Relaxed structures: FePd2Cu

A uniaxial stress strained FePd2Cu along [001]. Positive strain is tensile. The atoms and the rest of the lattice relaxed, so that the only stress is the imposed one.

FePd2Cu (P4/mmm), spin-polarized, relaxed in r2SCAN (our DFT code):
{"group": "P4/mmm", "cell": {"a": 2.766, "c": 7.066}, "sites": [["Cu", "1b", 0, 0, 0.5], ["Fe", "1a", 0, 0, 0], ["Pd", "2h", 0.5, 0.5, 0.2509]]}

FePd2Cu (P4/mmm), spin-polarized, relaxed in rev-vdW-DF2 (VASP):
{"group": "P4/mmm", "cell": {"a": 2.748, "c": 7.135}, "sites": [["Cu", "1b", 0, 0, 0.5], ["Fe", "1a", 0, 0, 0], ["Pd", "2h", 0.5, 0.5, 0.2482]]}

FePd2Cu (P4/mmm), spin-polarized, relaxed in optPBE-vdW (VASP):
{"group": "P4/mmm", "cell": {"a": 2.787, "c": 7.192}, "sites": [["Cu", "1b", 0, 0, 0.5], ["Fe", "1a", 0, 0, 0], ["Pd", "2h", 0.5, 0.5, 0.2479]]}

FePd2Cu (P4/mmm), spin-polarized, relaxed in r2SCAN+rVV10 (our DFT code):
{"group": "P4/mmm", "cell": {"a": 2.754, "c": 7.038}, "sites": [["Cu", "1b", 0, 0, 0.5], ["Fe", "1a", 0, 0, 0], ["Pd", "2h", 0.5, 0.5, 0.2513]]}

FePd2Cu (P4/mmm), -1.5% uniaxial strain along [001], spin-polarized, relaxed in r2SCAN (our DFT code):
{"group": "P4/mmm", "cell": {"a": 2.785, "c": 6.964}, "sites": [["Cu", "1b", 0, 0, 0.5], ["Fe", "1a", 0, 0, 0], ["Pd", "2h", 0.5, 0.5, 0.2511]]}

FePd2Cu (P4/mmm), -1.5% uniaxial strain along [001], spin-polarized, relaxed in PBEsol (our DFT code):
{"group": "P4/mmm", "cell": {"a": 2.74, "c": 6.986}, "sites": [["Cu", "1b", 0, 0, 0.5], ["Fe", "1a", 0, 0, 0], ["Pd", "2h", 0.5, 0.5, 0.2493]]}

FePd2Cu (P4/mmm), -1.5% uniaxial strain along [001], spin-polarized, relaxed in rev-vdW-DF2 (VASP):
{"group": "P4/mmm", "cell": {"a": 2.767, "c": 7.029}, "sites": [["Cu", "1b", 0, 0, 0.5], ["Fe", "1a", 0, 0, 0], ["Pd", "2h", 0.5, 0.5, 0.2486]]}

FePd2Cu (P4/mmm), -1.5% uniaxial strain along [001], spin-polarized, relaxed in optPBE-vdW (VASP):
{"group": "P4/mmm", "cell": {"a": 2.806, "c": 7.085}, "sites": [["Cu", "1b", 0, 0, 0.5], ["Fe", "1a", 0, 0, 0], ["Pd", "2h", 0.5, 0.5, 0.2482]]}

FePd2Cu (P4/mmm), -1.5% uniaxial strain along [001], spin-polarized, relaxed in r2SCAN+rVV10 (our DFT code):
{"group": "P4/mmm", "cell": {"a": 2.773, "c": 6.934}, "sites": [["Cu", "1b", 0, 0, 0.5], ["Fe", "1a", 0, 0, 0], ["Pd", "2h", 0.5, 0.5, 0.2514]]}

FePd2Cu (P4/mmm), -1.5% uniaxial strain along [001], spin-polarized, relaxed in HISS (our DFT code) (doubtful: it relaxed to a cell whose proportions differ from the given one's by over 8%):
{"group": "P4/mmm", "cell": {"a": 2.968, "c": 6.476}, "sites": [["Cu", "1b", 0, 0, 0.5], ["Fe", "1a", 0, 0, 0], ["Pd", "2h", 0.5, 0.5, 0.2527]]}

FePd2Cu (P4/mmm), -1.5% uniaxial strain along [001], spin-polarized, relaxed in HSE06 (our DFT code) (doubtful: the cells may be in different spin or electronic states, so their differences needn't come from the stated change):
{"group": "P4/mmm", "cell": {"a": 2.857, "c": 6.84}, "sites": [["Cu", "1b", 0, 0, 0.5], ["Fe", "1a", 0, 0, 0], ["Pd", "2h", 0.5, 0.5, 0.2449]]}

FePd2Cu (P4/mmm), -0.75% uniaxial strain along [001], spin-polarized, relaxed in r2SCAN (our DFT code):
{"group": "P4/mmm", "cell": {"a": 2.775, "c": 7.017}, "sites": [["Cu", "1b", 0, 0, 0.5], ["Fe", "1a", 0, 0, 0], ["Pd", "2h", 0.5, 0.5, 0.251]]}

FePd2Cu (P4/mmm), -0.75% uniaxial strain along [001], spin-polarized, relaxed in PBEsol (our DFT code):
{"group": "P4/mmm", "cell": {"a": 2.73, "c": 7.039}, "sites": [["Cu", "1b", 0, 0, 0.5], ["Fe", "1a", 0, 0, 0], ["Pd", "2h", 0.5, 0.5, 0.2491]]}

FePd2Cu (P4/mmm), -0.75% uniaxial strain along [001], spin-polarized, relaxed in rev-vdW-DF2 (VASP):
{"group": "P4/mmm", "cell": {"a": 2.757, "c": 7.083}, "sites": [["Cu", "1b", 0, 0, 0.5], ["Fe", "1a", 0, 0, 0], ["Pd", "2h", 0.5, 0.5, 0.2484]]}

FePd2Cu (P4/mmm), -0.75% uniaxial strain along [001], spin-polarized, relaxed in optPBE-vdW (VASP):
{"group": "P4/mmm", "cell": {"a": 2.796, "c": 7.139}, "sites": [["Cu", "1b", 0, 0, 0.5], ["Fe", "1a", 0, 0, 0], ["Pd", "2h", 0.5, 0.5, 0.2481]]}

FePd2Cu (P4/mmm), -0.75% uniaxial strain along [001], spin-polarized, relaxed in r2SCAN+rVV10 (our DFT code):
{"group": "P4/mmm", "cell": {"a": 2.763, "c": 6.987}, "sites": [["Cu", "1b", 0, 0, 0.5], ["Fe", "1a", 0, 0, 0], ["Pd", "2h", 0.5, 0.5, 0.2514]]}

FePd2Cu (P4/mmm), -0.75% uniaxial strain along [001], spin-polarized, relaxed in HISS (our DFT code) (doubtful: it relaxed to a cell whose proportions differ from the given one's by over 8%):
{"group": "P4/mmm", "cell": {"a": 2.958, "c": 6.525}, "sites": [["Cu", "1b", 0, 0, 0.5], ["Fe", "1a", 0, 0, 0], ["Pd", "2h", 0.5, 0.5, 0.2525]]}

FePd2Cu (P4/mmm), -0.75% uniaxial strain along [001], spin-polarized, relaxed in HSE06 (our DFT code) (doubtful: the cells may be in different spin or electronic states, so their differences needn't come from the stated change):
{"group": "P4/mmm", "cell": {"a": 2.848, "c": 6.892}, "sites": [["Cu", "1b", 0, 0, 0.5], ["Fe", "1a", 0, 0, 0], ["Pd", "2h", 0.5, 0.5, 0.2446]]}

FePd2Cu (P4/mmm), +0.75% uniaxial strain along [001], spin-polarized, relaxed in r2SCAN (our DFT code):
{"group": "P4/mmm", "cell": {"a": 2.756, "c": 7.123}, "sites": [["Cu", "1b", 0, 0, 0.5], ["Fe", "1a", 0, 0, 0], ["Pd", "2h", 0.5, 0.5, 0.2508]]}

FePd2Cu (P4/mmm), +0.75% uniaxial strain along [001], spin-polarized, relaxed in PBEsol (our DFT code):
{"group": "P4/mmm", "cell": {"a": 2.712, "c": 7.146}, "sites": [["Cu", "1b", 0, 0, 0.5], ["Fe", "1a", 0, 0, 0], ["Pd", "2h", 0.5, 0.5, 0.2487]]}

FePd2Cu (P4/mmm), +0.75% uniaxial strain along [001], spin-polarized, relaxed in rev-vdW-DF2 (VASP):
{"group": "P4/mmm", "cell": {"a": 2.739, "c": 7.19}, "sites": [["Cu", "1b", 0, 0, 0.5], ["Fe", "1a", 0, 0, 0], ["Pd", "2h", 0.5, 0.5, 0.248]]}

FePd2Cu (P4/mmm), +0.75% uniaxial strain along [001], spin-polarized, relaxed in optPBE-vdW (VASP):
{"group": "P4/mmm", "cell": {"a": 2.777, "c": 7.247}, "sites": [["Cu", "1b", 0, 0, 0.5], ["Fe", "1a", 0, 0, 0], ["Pd", "2h", 0.5, 0.5, 0.2477]]}

FePd2Cu (P4/mmm), +0.75% uniaxial strain along [001], spin-polarized, relaxed in r2SCAN+rVV10 (our DFT code):
{"group": "P4/mmm", "cell": {"a": 2.744, "c": 7.092}, "sites": [["Cu", "1b", 0, 0, 0.5], ["Fe", "1a", 0, 0, 0], ["Pd", "2h", 0.5, 0.5, 0.2512]]}

FePd2Cu (P4/mmm), +0.75% uniaxial strain along [001], spin-polarized, relaxed in HISS (our DFT code) (doubtful: it relaxed to a cell whose proportions differ from the given one's by over 8%):
{"group": "P4/mmm", "cell": {"a": 2.941, "c": 6.624}, "sites": [["Cu", "1b", 0, 0, 0.5], ["Fe", "1a", 0, 0, 0], ["Pd", "2h", 0.5, 0.5, 0.252]]}

FePd2Cu (P4/mmm), +0.75% uniaxial strain along [001], spin-polarized, relaxed in HSE06 (our DFT code) (doubtful: the cells may be in different spin or electronic states, so their differences needn't come from the stated change):
{"group": "P4/mmm", "cell": {"a": 2.837, "c": 6.996}, "sites": [["Cu", "1b", 0, 0, 0.5], ["Fe", "1a", 0, 0, 0], ["Pd", "2h", 0.5, 0.5, 0.2547]]}

FePd2Cu (P4/mmm), +1.5% uniaxial strain along [001], spin-polarized, relaxed in r2SCAN (our DFT code):
{"group": "P4/mmm", "cell": {"a": 2.748, "c": 7.176}, "sites": [["Cu", "1b", 0, 0, 0.5], ["Fe", "1a", 0, 0, 0], ["Pd", "2h", 0.5, 0.5, 0.2507]]}

FePd2Cu (P4/mmm), +1.5% uniaxial strain along [001], spin-polarized, relaxed in PBEsol (our DFT code):
{"group": "P4/mmm", "cell": {"a": 2.704, "c": 7.199}, "sites": [["Cu", "1b", 0, 0, 0.5], ["Fe", "1a", 0, 0, 0], ["Pd", "2h", 0.5, 0.5, 0.2485]]}

FePd2Cu (P4/mmm), +1.5% uniaxial strain along [001], spin-polarized, relaxed in rev-vdW-DF2 (VASP):
{"group": "P4/mmm", "cell": {"a": 2.731, "c": 7.243}, "sites": [["Cu", "1b", 0, 0, 0.5], ["Fe", "1a", 0, 0, 0], ["Pd", "2h", 0.5, 0.5, 0.2478]]}

FePd2Cu (P4/mmm), +1.5% uniaxial strain along [001], spin-polarized, relaxed in optPBE-vdW (VASP):
{"group": "P4/mmm", "cell": {"a": 2.769, "c": 7.301}, "sites": [["Cu", "1b", 0, 0, 0.5], ["Fe", "1a", 0, 0, 0], ["Pd", "2h", 0.5, 0.5, 0.2474]]}

FePd2Cu (P4/mmm), +1.5% uniaxial strain along [001], spin-polarized, relaxed in r2SCAN+rVV10 (our DFT code):
{"group": "P4/mmm", "cell": {"a": 2.736, "c": 7.145}, "sites": [["Cu", "1b", 0, 0, 0.5], ["Fe", "1a", 0, 0, 0], ["Pd", "2h", 0.5, 0.5, 0.251]]}

FePd2Cu (P4/mmm), +1.5% uniaxial strain along [001], spin-polarized, relaxed in HISS (our DFT code) (doubtful: it relaxed to a cell whose proportions differ from the given one's by over 8%):
{"group": "P4/mmm", "cell": {"a": 2.932, "c": 6.673}, "sites": [["Cu", "1b", 0, 0, 0.5], ["Fe", "1a", 0, 0, 0], ["Pd", "2h", 0.5, 0.5, 0.2518]]}

FePd2Cu (P4/mmm), +1.5% uniaxial strain along [001], spin-polarized, relaxed in HSE06 (our DFT code) (doubtful: the cells may be in different spin or electronic states, so their differences needn't come from the stated change):
{"group": "P4/mmm", "cell": {"a": 2.827, "c": 7.048}, "sites": [["Cu", "1b", 0, 0, 0.5], ["Fe", "1a", 0, 0, 0], ["Pd", "2h", 0.5, 0.5, 0.2545]]}

FePd2Cu (P4/mmm), +1.5% uniaxial strain along [001], other dimensions held, spin-polarized, relaxed in r2SCAN (our DFT code):
{"group": "P4/mmm", "cell": {"a": 2.765, "c": 7.176}, "sites": [["Cu", "1b", 0, 0, 0.5], ["Fe", "1a", 0, 0, 0], ["Pd", "2h", 0.5, 0.5, 0.2505]]}

FePd2Cu (P4/mmm), +1.5% uniaxial strain along [001], other dimensions held, spin-polarized, relaxed in PBEsol (our DFT code):
{"group": "P4/mmm", "cell": {"a": 2.721, "c": 7.199}, "sites": [["Cu", "1b", 0, 0, 0.5], ["Fe", "1a", 0, 0, 0], ["Pd", "2h", 0.5, 0.5, 0.2484]]}

FePd2Cu (P4/mmm), +1.5% uniaxial strain along [001], other dimensions held, spin-polarized, relaxed in rev-vdW-DF2 (VASP):
{"group": "P4/mmm", "cell": {"a": 2.748, "c": 7.243}, "sites": [["Cu", "1b", 0, 0, 0.5], ["Fe", "1a", 0, 0, 0], ["Pd", "2h", 0.5, 0.5, 0.2476]]}

FePd2Cu (P4/mmm), +1.5% uniaxial strain along [001], other dimensions held, spin-polarized, relaxed in optPBE-vdW (VASP):
{"group": "P4/mmm", "cell": {"a": 2.786, "c": 7.301}, "sites": [["Cu", "1b", 0, 0, 0.5], ["Fe", "1a", 0, 0, 0], ["Pd", "2h", 0.5, 0.5, 0.2472]]}

FePd2Cu (P4/mmm), +1.5% uniaxial strain along [001], other dimensions held, spin-polarized, relaxed in r2SCAN+rVV10 (our DFT code):
{"group": "P4/mmm", "cell": {"a": 2.754, "c": 7.145}, "sites": [["Cu", "1b", 0, 0, 0.5], ["Fe", "1a", 0, 0, 0], ["Pd", "2h", 0.5, 0.5, 0.2509]]}

FePd2Cu (P4/mmm), +1.5% uniaxial strain along [001], other dimensions held, spin-polarized, relaxed in HISS (our DFT code) (doubtful: it relaxed to a cell whose proportions differ from the given one's by over 8%):
{"group": "P4/mmm", "cell": {"a": 2.937, "c": 6.673}, "sites": [["Cu", "1b", 0, 0, 0.5], ["Fe", "1a", 0, 0, 0], ["Pd", "2h", 0.5, 0.5, 0.2518]]}

FePd2Cu (P4/mmm), +1.5% uniaxial strain along [001], other dimensions held, spin-polarized, relaxed in HSE06 (our DFT code) (doubtful: the cells may be in different spin or electronic states, so their differences needn't come from the stated change):
{"group": "P4/mmm", "cell": {"a": 2.847, "c": 7.048}, "sites": [["Cu", "1b", 0, 0, 0.5], ["Fe", "1a", 0, 0, 0], ["Pd", "2h", 0.5, 0.5, 0.2545]]}
